Relaxed surfaces of KV4S8 (R3m)

Miller indices refer to the conventional cell with roughly a = 6.5 Å, c = 24.3 Å. A slab's termination, or an adsorbate's site, needn't be the most stable one. Unless it was free, the lattice is the bulk crystal's, which may come from another functional.

A (20-25) slab (5 K, 40 S and 20 V atoms, net moment 25 μB), relaxed in r2SCAN with the first 13 atoms held:
65
Lattice="6.682 0 0 -3.341 18.627 0 0 0 26.0702" pbc="T T F"
S 3.341 15.566 12.731
S 1.694 6.098 12.84
S 4.988 6.098 12.84
V 0 7.697 12.79
V 3.341 7.928 12.844
S 0 15.39 12.805
S 0 0.143 13.018
S 3.341 0.286 12.96
S -1.65 9.476 13.049
S 1.65 9.476 13.049
V -1.527 17.139 13.003
V 1.527 17.139 13.003
K 0 3.384 13.34
S 1.691 3.247 7.522
S 4.991 3.247 7.522
S 3.341 12.676 7.463
S 0 12.846 7.465
S 0 15.791 8.019
S 3.341 15.856 7.958
S 1.669 6.301 8.061
S 5.013 6.301 8.061
V -1.757 14.14 8.202
V 1.757 14.14 8.202
V 0 4.621 8.269
V 3.341 4.654 8.311
K 3.341 0.552 8.357
S 0 8.031 10.447
K 3.341 11.059 10.42
S -1.675 13.92 10.39
S 1.675 13.92 10.39
V 0 15.739 10.426
V 3.341 15.686 10.368
S 0 4.436 10.477
S 3.341 4.535 10.487
V 1.537 6.28 10.483
V 5.145 6.28 10.483
S 3.341 7.884 10.517
S -1.667 17.361 10.549
S 1.667 17.361 10.549
S 0 7.657 15.216
S 3.341 7.485 15.267
S -1.657 16.859 15.323
S 1.657 16.859 15.323
V 0 18.535 15.291
V 3.341 18.51 15.271
S 1.675 1.715 15.405
S 5.007 1.715 15.405
V 1.81 9.211 15.407
V 4.872 9.211 15.407
S 3.341 11.057 15.437
S 0 10.948 15.474
K 0 14.214 16.436
V 1.58 1.507 17.569
V 5.102 1.507 17.569
V 0 10.69 17.64
V 3.341 10.768 17.635
S 0 18.503 17.739
S 1.696 9.041 17.825
S 4.986 9.041 17.825
S 3.341 18.43 17.756
K 3.341 6.022 18.043
S 0 2.961 18.344
S 3.341 2.806 18.386
S -1.654 12.092 18.436
S 1.654 12.092 18.436

A (20-25) slab (5 K, 40 S and 20 V atoms, net moment 25 μB), relaxed in r2SCAN with the first 26 atoms held:
65
Lattice="6.682 0 0 -3.341 18.627 0 0 0 28.2549" pbc="T T F"
S 3.341 15.566 12.731
S 1.694 6.098 12.84
S 4.988 6.098 12.84
V 0 7.697 12.79
V 3.341 7.928 12.844
S 0 15.39 12.805
S 0 0.143 13.018
S 3.341 0.286 12.96
S -1.65 9.476 13.049
S 1.65 9.476 13.049
V -1.527 17.139 13.003
V 1.527 17.139 13.003
K 0 3.384 13.34
S 0 7.751 15.206
V 0 0.113 15.319
S 3.341 7.575 15.281
S -1.694 16.91 15.316
S 1.694 16.91 15.316
V 0 18.509 15.266
S 3.341 11.097 15.435
S 1.691 1.66 15.524
S 4.991 1.66 15.524
V 1.814 9.324 15.478
V 4.868 9.324 15.478
S 0 10.955 15.493
K 0 14.196 15.815
S 0 12.761 7.537
S 3.341 12.582 7.565
S 0 15.718 8.019
S 3.341 15.772 7.976
V -1.753 14.074 8.253
V 1.753 14.074 8.253
K 3.341 1.548 9.901
S 3.341 4.839 9.932
S 0 4.626 10.065
S 3.341 7.835 10.441
S 0 7.905 10.389
S -1.675 13.936 10.437
S 1.675 13.936 10.437
V 0 15.736 10.397
V 3.341 15.764 10.403
S -1.65 17.388 10.518
S 1.65 17.388 10.518
V 1.568 6.194 10.645
V 5.114 6.194 10.645
K 3.341 11.055 10.56
V 0 10.848 17.67
V 3.341 10.877 17.651
S 0 18.535 17.689
S 3.341 3.213 17.825
S 0 3.303 17.78
S 3.341 18.356 17.801
V 1.516 1.442 17.877
V 5.166 1.442 17.877
S 1.679 9.17 17.873
S 5.003 9.17 17.873
S -1.647 12.265 18.363
S 1.647 12.265 18.363
K 3.341 6.458 18.519
V 3.341 3.066 19.978
V 0 3.168 19.987
S 1.647 1.452 20.254
S 5.035 1.452 20.254
S 1.681 4.524 20.705
S 5.001 4.524 20.705

A (10-14) slab (3 K, 24 S and 12 V atoms, net moment 15 μB), relaxed in r2SCAN with the first 13 atoms held:
39
Lattice="6.682 0 0 0 11.0914 0 0 0 26.4741" pbc="T T F"
S 1.65 8.715 11.937
S 5.032 8.715 11.937
V 0 6.923 12.082
V 3.341 7.161 12.083
S 1.694 5.376 12.488
S 4.988 5.376 12.488
K 0 2.842 13.58
S 3.341 10.828 13.901
S 0 10.702 13.99
V 1.814 9.109 14.339
V 4.868 9.109 14.339
S 0 7.515 14.425
S 3.341 7.36 14.537
S 1.674 4.488 7.789
S 5.008 4.488 7.789
S 1.695 1.391 7.97
S 4.988 1.391 7.97
V 0 2.907 8.376
V 3.341 2.937 8.417
K 3.341 10.025 9.369
S 0 6.72 9.721
S 3.341 6.596 9.82
V 1.542 5.031 10.15
V 5.14 5.031 10.15
S 0 3.235 10.563
S 3.341 3.326 10.559
S 1.673 1.659 15.962
S 5.009 1.659 15.962
V 0 10.925 16.244
V 3.341 10.967 16.264
S 1.689 9.339 16.676
S 4.993 9.339 16.676
K 3.341 6.457 17.561
V 1.579 1.953 18.115
V 5.103 1.953 18.115
S 0 3.545 18.542
S 3.341 3.405 18.615
S 0 0.335 18.684
S 3.341 0.408 18.652

A (0001) slab (4 K, 32 S and 16 V atoms, net moment 20 μB), relaxed in r2SCAN with the first 18 atoms held:
52
Lattice="6.682 0 0 0 11.5736 0 0 0 31.4957" pbc="T T F"
S 3.341 0.024 13.142
S 1.691 2.881 13.142
S 4.991 2.881 13.142
S 0 5.811 13.142
S 1.65 8.668 13.142
S 5.032 8.668 13.142
S 0 0 13.294
S 3.341 5.787 13.294
K 0 3.858 15.748
K 3.341 9.645 15.748
S 3.341 0.027 18.328
S 1.694 2.88 18.328
S 4.988 2.88 18.328
S 0 5.814 18.328
S 1.647 8.667 18.328
S 5.035 8.667 18.328
S 0 0 18.517
S 3.341 5.787 18.517
K 0 11.49 8.1
S 0 1.971 10.325
S 3.341 7.724 10.316
S 1.645 4.849 10.368
S 5.037 4.849 10.368
S 1.725 10.62 10.388
S 4.957 10.62 10.388
S 3.341 1.976 10.518
S 0 7.757 10.524
V 3.341 4.074 11.699
V 0 9.844 11.711
V 1.538 0.959 11.791
V 5.144 0.959 11.791
V 1.812 6.725 11.771
V 4.87 6.725 11.771
V 0 3.779 11.888
V 3.341 9.506 11.896
V 0 2.1 19.65
V 3.341 7.893 19.655
V 1.529 4.797 19.769
V 5.153 4.797 19.769
V 1.794 10.564 19.769
V 4.888 10.564 19.769
V 3.341 1.757 19.856
V 0 7.532 19.907
S 3.341 3.822 21.059
S 0 9.575 21.062
S 1.623 0.93 21.153
S 5.059 0.93 21.153
S 1.704 6.734 21.155
S 4.978 6.734 21.155
S 0 3.825 21.259
S 3.341 9.608 21.251
K 3.341 2.015 23.446

A (10-17) slab (4 K, 32 S and 16 V atoms, net moment 20 μB), relaxed in r2SCAN with the first 17 atoms held:
52
Lattice="6.682 0 0 -3.341 15.6782 0 0 0 27.2487" pbc="T T F"
S 1.694 4.164 12.137
S 4.988 4.164 12.137
S 3.341 9.796 12.054
S 0 9.698 12.173
V 1.814 8.254 12.932
V 4.868 8.254 12.932
S 0 6.74 13.438
S 3.341 6.621 13.587
S -1.691 12.221 13.662
S 1.691 12.221 13.662
K 0 2.01 13.862
V 0 10.761 14.214
V 3.341 10.532 14.277
S 0 14.78 14.995
S -1.647 9.148 15.078
S 1.647 9.148 15.078
S 3.341 14.682 15.114
S 1.659 2.107 7.794
S 5.023 2.107 7.794
K 3.341 7.424 8.112
S -1.648 14.822 8.721
S 1.648 14.822 8.721
V 0 0.7 8.772
V 3.341 0.773 8.767
S 0 4.74 9.134
S 3.341 4.635 9.335
V 1.525 3.187 9.955
V 5.157 3.187 9.955
S 1.63 7.245 10.696
S 5.052 7.245 10.696
S 0 1.55 10.826
S 3.341 1.647 10.774
V 0 5.495 11.385
V 3.341 5.898 11.382
K 0 13.754 11.36
V -1.536 13.226 15.912
V 1.536 13.226 15.912
S 1.677 1.534 16.431
S 5.005 1.534 16.431
S 3.341 11.718 16.398
S 0 11.612 16.545
K 3.341 6.683 16.785
V 3.341 15.54 17.203
V 0 15.574 17.209
S -1.658 14.135 18.05
S 1.658 14.135 18.05
V 1.579 2.409 18.42
V 5.103 2.409 18.42
S 0 4.058 18.385
S 3.341 3.942 18.503
S 0 1.01 19.407
S 3.341 1.067 19.352
